Relaxed structures from a DFT study of Al(N(CH3)3) adsorbed on Al-terminated Al3Ti(110)

They can include metastable forms and reference structures, such as a clean host or a free molecule. Learned potentials proposed many of the starting structures, and made any amorphous part.

A slab (Al67C3H9NTi18), relaxed in rev-vdW-DF2 with the first 48 atoms held:
98
Lattice="10.842 0 0 -2.7105 12.9145 0 0 0 25" pbc="T T F"
Al 1.355 2.152 6
Al 4.066 2.152 6
Al 6.776 2.152 6
Al 9.487 2.152 6
Al -1.355 6.457 6
Al 1.355 6.457 6
Al 4.066 6.457 6
Al 6.776 6.457 6
Al -1.355 10.762 6
Al 1.355 10.762 6
Al 4.066 10.762 6
Al 6.776 10.762 6
Al 0 0 7.355
Ti 2.711 0 7.355
Al 5.421 0 7.355
Ti 8.132 0 7.355
Ti 0 4.305 7.355
Al 2.71 4.305 7.355
Ti 5.421 4.305 7.355
Al 8.132 4.305 7.355
Al 0 8.61 7.355
Ti 2.711 8.61 7.355
Al 5.421 8.61 7.355
Ti 8.131 8.61 7.355
Al 1.355 2.152 8.71
Al 4.066 2.152 8.71
Al 6.776 2.152 8.71
Al 9.487 2.152 8.71
Al -1.355 6.457 8.71
Al 1.355 6.457 8.71
Al 4.066 6.457 8.71
Al 6.776 6.457 8.71
Al -1.355 10.762 8.71
Al 1.355 10.762 8.71
Al 4.066 10.762 8.71
Al 6.776 10.762 8.71
Ti 0 0 10.066
Al 2.711 0 10.066
Ti 5.421 0 10.066
Al 8.132 0 10.066
Al 0 4.305 10.066
Ti 2.71 4.305 10.066
Al 5.421 4.305 10.066
Ti 8.132 4.305 10.066
Ti 0 8.61 10.066
Al 2.711 8.61 10.066
Ti 5.421 8.61 10.066
Al 8.131 8.61 10.066
Al 1.35 2.141 11.422
Al 4.071 2.142 11.418
Al 6.78 2.162 11.41
Al 9.481 2.163 11.412
Al 6.781 6.447 11.412
Al 9.482 6.448 11.409
Al 1.349 6.469 11.422
Al 4.071 6.467 11.418
Al -1.354 10.763 11.412
Al 1.356 10.762 11.406
Al 4.066 10.762 11.412
Al 6.777 10.763 11.417
Al 2.707 4.304 12.581
Ti 8.134 0.004 12.788
Ti 2.712 8.623 12.778
Ti 8.132 8.605 12.788
Ti 0.001 12.901 12.778
Ti 0.031 4.306 12.871
Ti 5.386 4.303 12.881
Al 8.131 4.305 12.976
Al -0.002 8.637 12.959
Al 5.425 8.644 12.962
Al 2.715 12.884 12.958
Al 8.131 12.883 12.964
Al 1.376 2.111 14.099
Al 4.049 2.107 14.092
Al 6.783 2.123 14.061
Al 9.489 2.123 14.061
Al -1.357 6.486 14.06
Al 1.376 6.498 14.098
Al 4.052 6.504 14.091
Al 6.779 6.488 14.061
Al -1.36 10.763 14.073
Al 1.356 10.761 14.068
Al 4.073 10.761 14.074
Al 6.778 10.763 14.079
Al 2.734 4.308 15.094
H 0.857 3.181 17.216
N 2.646 4.317 17.199
H 0.622 4.947 17.186
H 3.095 2.251 17.343
H 2.552 6.431 17.315
H 4.512 3.335 17.413
H 4.197 5.747 17.404
C 1.23 4.136 17.609
C 3.47 3.205 17.736
C 3.155 5.609 17.723
H 1.156 4.144 18.71
H 3.419 3.201 18.838
H 3.098 5.613 18.825

A slab (Al67C3H9NTi18), relaxed in rev-vdW-DF2 with the first 48 atoms held:
98
Lattice="10.842 0 0 -2.7105 12.9145 0 0 0 25" pbc="T T F"
Al 1.355 2.152 6
Al 4.066 2.152 6
Al 6.776 2.152 6
Al 9.487 2.152 6
Al -1.355 6.457 6
Al 1.355 6.457 6
Al 4.066 6.457 6
Al 6.776 6.457 6
Al -1.355 10.762 6
Al 1.355 10.762 6
Al 4.066 10.762 6
Al 6.776 10.762 6
Al 0 0 7.355
Ti 2.711 0 7.355
Al 5.421 0 7.355
Ti 8.132 0 7.355
Ti 0 4.305 7.355
Al 2.71 4.305 7.355
Ti 5.421 4.305 7.355
Al 8.132 4.305 7.355
Al 0 8.61 7.355
Ti 2.711 8.61 7.355
Al 5.421 8.61 7.355
Ti 8.131 8.61 7.355
Al 1.355 2.152 8.71
Al 4.066 2.152 8.71
Al 6.776 2.152 8.71
Al 9.487 2.152 8.71
Al -1.355 6.457 8.71
Al 1.355 6.457 8.71
Al 4.066 6.457 8.71
Al 6.776 6.457 8.71
Al -1.355 10.762 8.71
Al 1.355 10.762 8.71
Al 4.066 10.762 8.71
Al 6.776 10.762 8.71
Ti 0 0 10.066
Al 2.711 0 10.066
Ti 5.421 0 10.066
Al 8.132 0 10.066
Al 0 4.305 10.066
Ti 2.71 4.305 10.066
Al 5.421 4.305 10.066
Ti 8.132 4.305 10.066
Ti 0 8.61 10.066
Al 2.711 8.61 10.066
Ti 5.421 8.61 10.066
Al 8.131 8.61 10.066
Al 1.354 2.152 11.417
Al 4.065 2.153 11.412
Al 6.776 2.153 11.406
Al 9.486 2.152 11.412
Al 4.061 6.447 11.418
Al 6.783 6.446 11.423
Al -1.35 6.467 11.409
Al 1.351 6.467 11.412
Al -1.35 10.752 11.412
Al 1.351 10.753 11.41
Al 4.06 10.772 11.417
Al 6.782 10.774 11.423
Al 5.425 8.61 12.581
Ti 8.13 0.014 12.778
Ti -0.001 4.309 12.788
Ti 5.419 4.291 12.778
Ti -0.003 12.91 12.788
Ti 2.746 8.611 12.882
Ti 8.101 8.608 12.87
Al 0 0.031 12.964
Al 5.416 0.031 12.957
Al 2.706 4.27 12.962
Al 8.133 4.278 12.959
Al 0.001 8.61 12.976
Al 1.353 2.152 14.079
Al 4.058 2.153 14.074
Al 6.775 2.154 14.068
Al 9.491 2.151 14.073
Al 1.352 6.426 14.061
Al 4.079 6.409 14.089
Al 6.754 6.418 14.1
Al 9.487 6.429 14.06
Al -1.358 10.791 14.061
Al 1.348 10.792 14.061
Al 4.081 10.81 14.089
Al 6.755 10.802 14.101
Al 5.386 8.609 15.093
H 7.395 7.745 17.209
N 5.459 8.607 17.198
H 7.368 9.527 17.214
H 5.309 6.496 17.324
H 5.247 10.711 17.33
H 3.752 7.366 17.397
H 3.716 9.796 17.399
C 6.884 8.627 17.617
C 4.801 7.384 17.723
C 4.765 9.808 17.726
H 6.95 8.625 18.719
H 4.849 7.378 18.826
H 4.811 9.812 18.829

A slab (Al67C3H9NTi18), relaxed in rev-vdW-DF2 with the first 48 atoms held:
98
Lattice="10.842 0 0 -2.7105 12.9145 0 0 0 25" pbc="T T F"
Al 1.355 2.152 6
Al 4.066 2.152 6
Al 6.776 2.152 6
Al 9.487 2.152 6
Al -1.355 6.457 6
Al 1.355 6.457 6
Al 4.066 6.457 6
Al 6.776 6.457 6
Al -1.355 10.762 6
Al 1.355 10.762 6
Al 4.066 10.762 6
Al 6.776 10.762 6
Al 0 0 7.355
Ti 2.711 0 7.355
Al 5.421 0 7.355
Ti 8.132 0 7.355
Ti 0 4.305 7.355
Al 2.71 4.305 7.355
Ti 5.421 4.305 7.355
Al 8.132 4.305 7.355
Al 0 8.61 7.355
Ti 2.711 8.61 7.355
Al 5.421 8.61 7.355
Ti 8.131 8.61 7.355
Al 1.355 2.152 8.71
Al 4.066 2.152 8.71
Al 6.776 2.152 8.71
Al 9.487 2.152 8.71
Al -1.355 6.457 8.71
Al 1.355 6.457 8.71
Al 4.066 6.457 8.71
Al 6.776 6.457 8.71
Al -1.355 10.762 8.71
Al 1.355 10.762 8.71
Al 4.066 10.762 8.71
Al 6.776 10.762 8.71
Ti 0 0 10.066
Al 2.711 0 10.066
Ti 5.421 0 10.066
Al 8.132 0 10.066
Al 0 4.305 10.066
Ti 2.71 4.305 10.066
Al 5.421 4.305 10.066
Ti 8.132 4.305 10.066
Ti 0 8.61 10.066
Al 2.711 8.61 10.066
Ti 5.421 8.61 10.066
Al 8.131 8.61 10.066
Al 1.357 2.151 11.408
Al 4.068 2.152 11.406
Al 6.779 2.154 11.404
Al 9.489 2.155 11.408
Al 1.353 6.445 11.403
Al 4.064 6.451 11.417
Al 6.779 6.457 11.405
Al 9.486 6.454 11.411
Al -1.357 10.766 11.41
Al 1.355 10.768 11.411
Al 4.061 10.767 11.434
Al 6.779 10.764 11.401
Ti 2.696 8.597 12.716
Ti 2.715 0.003 12.791
Ti 8.143 0.019 12.782
Ti 0 4.298 12.791
Ti 5.427 4.297 12.785
Ti 8.126 8.611 12.794
Al -0.022 8.609 12.89
Al 5.434 8.62 12.898
Al 0.009 0.008 12.965
Al 5.422 0.008 12.955
Al 2.71 4.296 12.963
Al 8.134 4.303 12.966
Al 1.328 6.431 14.043
Al 4.071 2.149 14.06
Al 1.365 2.154 14.064
Al 6.778 2.15 14.058
Al 9.495 2.158 14.064
Al 4.114 6.377 14.068
Al -1.356 6.468 14.066
Al 6.791 6.472 14.057
Al -1.35 10.75 14.063
Al 1.341 10.793 14.065
Al 6.803 10.756 14.057
Al 4.137 10.895 14.107
Al 3.016 8.685 15.195
H 5.126 7.669 17.068
H 5.172 9.456 17.117
N 3.229 8.61 17.23
H 3.011 6.501 17.306
H 3.119 10.718 17.434
H 1.493 7.42 17.52
C 4.687 8.563 17.535
H 1.557 9.867 17.599
C 2.563 7.392 17.767
C 2.627 9.825 17.843
H 4.836 8.528 18.627
H 2.691 7.351 18.862
H 2.758 9.791 18.938

A slab (Al67C3H9NTi18), relaxed in rev-vdW-DF2 with the first 48 atoms held:
98
Lattice="10.842 0 0 -2.7105 12.9145 0 0 0 25" pbc="T T F"
Al 1.355 2.152 6
Al 4.066 2.152 6
Al 6.776 2.152 6
Al 9.487 2.152 6
Al -1.355 6.457 6
Al 1.355 6.457 6
Al 4.066 6.457 6
Al 6.776 6.457 6
Al -1.355 10.762 6
Al 1.355 10.762 6
Al 4.066 10.762 6
Al 6.776 10.762 6
Al 0 0 7.355
Ti 2.711 0 7.355
Al 5.421 0 7.355
Ti 8.132 0 7.355
Ti 0 4.305 7.355
Al 2.71 4.305 7.355
Ti 5.421 4.305 7.355
Al 8.132 4.305 7.355
Al 0 8.61 7.355
Ti 2.711 8.61 7.355
Al 5.421 8.61 7.355
Ti 8.131 8.61 7.355
Al 1.355 2.152 8.71
Al 4.066 2.152 8.71
Al 6.776 2.152 8.71
Al 9.487 2.152 8.71
Al -1.355 6.457 8.71
Al 1.355 6.457 8.71
Al 4.066 6.457 8.71
Al 6.776 6.457 8.71
Al -1.355 10.762 8.71
Al 1.355 10.762 8.71
Al 4.066 10.762 8.71
Al 6.776 10.762 8.71
Ti 0 0 10.066
Al 2.711 0 10.066
Ti 5.421 0 10.066
Al 8.132 0 10.066
Al 0 4.305 10.066
Ti 2.71 4.305 10.066
Al 5.421 4.305 10.066
Ti 8.132 4.305 10.066
Ti 0 8.61 10.066
Al 2.711 8.61 10.066
Ti 5.421 8.61 10.066
Al 8.131 8.61 10.066
Al 1.357 2.151 11.408
Al 4.068 2.152 11.406
Al 6.78 2.154 11.404
Al 9.49 2.154 11.409
Al 1.353 6.446 11.404
Al 4.063 6.452 11.422
Al 6.779 6.457 11.404
Al 9.486 6.453 11.411
Al -1.357 10.766 11.41
Al 1.354 10.769 11.406
Al 4.062 10.767 11.433
Al 6.779 10.763 11.401
Ti 2.694 8.603 12.715
Ti 2.714 0.002 12.79
Ti 8.142 0.017 12.784
Ti 0.001 4.298 12.792
Ti 5.429 4.295 12.784
Ti 8.126 8.611 12.794
Al -0.022 8.609 12.891
Al 5.434 8.616 12.896
Al 0.008 0.007 12.966
Al 5.422 0.007 12.958
Al 2.711 4.296 12.962
Al 8.135 4.302 12.966
Al 1.332 6.431 14.046
Al 4.071 2.15 14.06
Al 6.779 2.149 14.058
Al 1.365 2.154 14.064
Al 9.496 2.158 14.064
Al 4.122 6.363 14.08
Al -1.353 6.468 14.066
Al 6.795 6.471 14.058
Al -1.351 10.75 14.064
Al 1.34 10.788 14.055
Al 6.801 10.753 14.056
Al 4.131 10.883 14.104
Al 3.034 8.641 15.194
H 5.165 7.796 17.123
N 3.202 8.596 17.235
H 5.081 9.581 17.169
H 3.135 6.478 17.328
H 2.937 10.692 17.416
H 1.55 7.286 17.495
H 1.436 9.733 17.548
C 4.652 8.655 17.576
C 2.613 7.338 17.769
C 2.499 9.769 17.821
H 4.776 8.632 18.672
H 2.715 7.317 18.866
H 2.602 9.754 18.919

A slab (Al67C3H9NTi18), relaxed in rev-vdW-DF2 with the first 48 atoms held:
98
Lattice="10.842 0 0 -2.7105 12.9145 0 0 0 25" pbc="T T F"
Al 1.355 2.152 6
Al 4.066 2.152 6
Al 6.776 2.152 6
Al 9.487 2.152 6
Al -1.355 6.457 6
Al 1.355 6.457 6
Al 4.066 6.457 6
Al 6.776 6.457 6
Al -1.355 10.762 6
Al 1.355 10.762 6
Al 4.066 10.762 6
Al 6.776 10.762 6
Al 0 0 7.355
Ti 2.711 0 7.355
Al 5.421 0 7.355
Ti 8.132 0 7.355
Ti 0 4.305 7.355
Al 2.71 4.305 7.355
Ti 5.421 4.305 7.355
Al 8.132 4.305 7.355
Al 0 8.61 7.355
Ti 2.711 8.61 7.355
Al 5.421 8.61 7.355
Ti 8.131 8.61 7.355
Al 1.355 2.152 8.71
Al 4.066 2.152 8.71
Al 6.776 2.152 8.71
Al 9.487 2.152 8.71
Al -1.355 6.457 8.71
Al 1.355 6.457 8.71
Al 4.066 6.457 8.71
Al 6.776 6.457 8.71
Al -1.355 10.762 8.71
Al 1.355 10.762 8.71
Al 4.066 10.762 8.71
Al 6.776 10.762 8.71
Ti 0 0 10.066
Al 2.711 0 10.066
Ti 5.421 0 10.066
Al 8.132 0 10.066
Al 0 4.305 10.066
Ti 2.71 4.305 10.066
Al 5.421 4.305 10.066
Ti 8.132 4.305 10.066
Ti 0 8.61 10.066
Al 2.711 8.61 10.066
Ti 5.421 8.61 10.066
Al 8.131 8.61 10.066
Al 1.354 2.153 11.406
Al 4.064 2.152 11.412
Al 6.775 2.152 11.417
Al 9.486 2.153 11.412
Al 1.362 6.446 11.422
Al 9.482 6.447 11.417
Al 4.071 6.467 11.41
Al 6.772 6.467 11.412
Al -1.361 10.772 11.417
Al 1.361 10.774 11.424
Al 4.072 10.752 11.412
Al 6.772 10.753 11.41
Al 0.006 8.609 12.582
Ti 2.709 0.013 12.778
Ti -0.003 4.291 12.778
Ti 5.419 4.309 12.788
Ti 5.418 12.91 12.788
Ti 2.681 8.608 12.869
Ti 8.168 8.611 12.882
Al -0.006 0.031 12.957
Al 5.42 0.03 12.965
Al 2.711 4.277 12.96
Al 8.126 4.269 12.962
Al 5.422 8.609 12.976
Al 1.353 2.153 14.068
Al 4.069 2.151 14.073
Al 6.773 2.152 14.079
Al 9.478 2.152 14.074
Al -1.343 6.407 14.09
Al 1.33 6.42 14.1
Al 4.065 6.43 14.061
Al 6.772 6.426 14.061
Al -1.342 10.812 14.089
Al 1.334 10.798 14.101
Al 4.062 10.79 14.061
Al 6.768 10.792 14.061
Al -0.048 8.613 15.094
N 0.003 8.616 17.201
H 2.071 9.082 17.222
H -0.609 6.592 17.334
H 1.694 7.339 17.253
H 0.261 10.717 17.323
H 8.904 7.784 17.374
H -1.434 10.162 17.382
C 1.392 8.323 17.637
C -0.917 7.573 17.72
C -0.412 9.944 17.718
H 1.448 8.329 18.739
H -0.889 7.565 18.823
H -0.374 9.942 18.821
